Relaxed structures from a DFT study of H2O adsorbed on Si(100)-(2×1), with one Br on each dimer atom

They can include metastable forms and reference structures, such as a clean host or a free molecule. Learned potentials proposed many of the starting structures, and made any amorphous part.

A slab (Br8H18OSi56), relaxed in r2SCAN+rVV10 with the first 32 atoms held:
83
Lattice="10.8715 0 0 0 10.8715 0 0 0 28" pbc="T T F"
H 0.806 0.806 5.004
H 6.24 0.804 5
H 1.912 1.912 5.004
H 7.349 1.914 5
H 3.524 3.524 5.004
H 8.958 3.522 5
H 4.63 4.63 5.004
H 10.067 4.632 5
H 0.804 6.24 5
H 6.242 6.242 5.004
H 1.914 7.349 5
H 7.348 7.348 5.004
H 3.522 8.958 5
H 8.959 8.959 5.004
H 4.632 10.067 5
H 10.066 10.066 5.004
Si 0 0 5.927
Si 5.436 0 5.927
Si 2.718 2.718 5.927
Si 8.154 2.718 5.927
Si 0 5.436 5.927
Si 5.436 5.436 5.927
Si 2.718 8.154 5.927
Si 8.154 8.154 5.927
Si 4.077 1.359 7.286
Si 9.513 1.359 7.286
Si 1.359 4.077 7.286
Si 6.795 4.077 7.286
Si 4.077 6.795 7.286
Si 9.513 6.795 7.286
Si 1.359 9.513 7.286
Si 6.795 9.513 7.286
Si 8.132 0.022 8.643
Si 5.458 2.696 8.643
Si 10.85 2.74 8.643
Si 8.176 5.414 8.643
Si 2.696 5.458 8.642
Si 0.022 8.132 8.643
Si 5.414 8.176 8.642
Si 2.74 10.85 8.643
Si 1.359 1.36 9.922
Si 4.077 4.078 9.921
Si 6.794 6.795 9.921
Si 9.512 9.513 9.922
Si 6.795 1.359 10.078
Si 9.513 4.077 10.078
Si 1.359 6.795 10.078
Si 4.077 9.513 10.078
Si -0.001 0.001 11.244
Si 2.717 2.72 11.243
Si 5.436 5.436 11.242
Si 8.152 8.155 11.243
Si 5.436 0 11.475
Si 8.153 2.719 11.475
Si 0.001 5.435 11.475
Si 2.72 8.152 11.475
Si 9.578 1.294 12.726
Si 4.013 1.427 12.722
Si 1.426 4.013 12.726
Si 6.729 4.143 12.724
Si 4.144 6.728 12.725
Si 9.445 6.859 12.722
Si 6.859 9.446 12.726
Si 1.294 9.577 12.723
Si 2.213 0.508 13.926
Si 0.504 2.215 13.935
Si 4.931 3.224 13.934
Si 3.222 4.933 13.939
Si 7.648 5.941 13.934
Si 5.939 7.649 13.939
Si 10.364 8.659 13.926
Si 8.656 10.368 13.934
Br 8.144 0.003 16.035
Br 5.451 2.706 16.029
Br 10.869 2.728 16.035
Br 8.168 5.421 16.029
Br 2.72 5.456 16.037
Br 0.005 8.125 16.027
Br 5.417 8.151 16.037
Br 2.748 10.868 16.027
H 2.616 8.263 17.298
O 2.78 8.083 18.23
H 2.189 8.684 18.692

A slab (Br8H18OSi56), relaxed in r2SCAN+rVV10 with the first 32 atoms held:
83
Lattice="10.8715 0 0 0 10.8715 0 0 0 28" pbc="T T F"
H 0.806 0.806 5.004
H 6.24 0.804 5
H 1.912 1.912 5.004
H 7.349 1.914 5
H 3.524 3.524 5.004
H 8.958 3.522 5
H 4.63 4.63 5.004
H 10.067 4.632 5
H 0.804 6.24 5
H 6.242 6.242 5.004
H 1.914 7.349 5
H 7.348 7.348 5.004
H 3.522 8.958 5
H 8.959 8.959 5.004
H 4.632 10.067 5
H 10.066 10.066 5.004
Si 0 0 5.927
Si 5.436 0 5.927
Si 2.718 2.718 5.927
Si 8.154 2.718 5.927
Si 0 5.436 5.927
Si 5.436 5.436 5.927
Si 2.718 8.154 5.927
Si 8.154 8.154 5.927
Si 4.077 1.359 7.286
Si 9.513 1.359 7.286
Si 1.359 4.077 7.286
Si 6.795 4.077 7.286
Si 4.077 6.795 7.286
Si 9.513 6.795 7.286
Si 1.359 9.513 7.286
Si 6.795 9.513 7.286
Si 8.132 0.022 8.643
Si 5.458 2.696 8.642
Si 10.85 2.74 8.643
Si 8.176 5.414 8.643
Si 2.696 5.458 8.643
Si 0.022 8.132 8.643
Si 5.414 8.176 8.643
Si 2.74 10.85 8.643
Si 1.358 1.359 9.922
Si 4.077 4.077 9.921
Si 6.795 6.795 9.921
Si 9.513 9.513 9.922
Si 6.795 1.359 10.078
Si 9.513 4.077 10.078
Si 1.359 6.795 10.078
Si 4.077 9.512 10.078
Si 0 0 11.244
Si 2.717 2.718 11.242
Si 5.436 5.436 11.242
Si 8.154 8.154 11.243
Si 5.436 0 11.474
Si 8.154 2.717 11.475
Si 0 5.436 11.475
Si 2.717 8.155 11.475
Si 9.578 1.293 12.726
Si 4.009 1.423 12.723
Si 1.423 4.01 12.724
Si 6.73 4.143 12.723
Si 4.142 6.729 12.723
Si 9.448 6.862 12.725
Si 6.862 9.449 12.724
Si 1.293 9.579 12.726
Si 2.212 0.505 13.937
Si 0.504 2.214 13.936
Si 4.93 3.222 13.928
Si 3.222 4.93 13.932
Si 7.649 5.942 13.933
Si 5.941 7.65 13.93
Si 10.368 8.658 13.936
Si 8.659 10.367 13.937
Br 8.144 0.008 16.034
Br 5.454 2.696 16.026
Br 10.858 2.736 16.03
Br 2.713 5.449 16.032
Br 8.156 5.422 16.034
Br 0.012 8.136 16.031
Br 5.415 8.172 16.027
Br 2.727 10.863 16.034
H 4.944 4.856 17.854
H 5.918 6.005 17.933
O 5.41 5.408 18.49
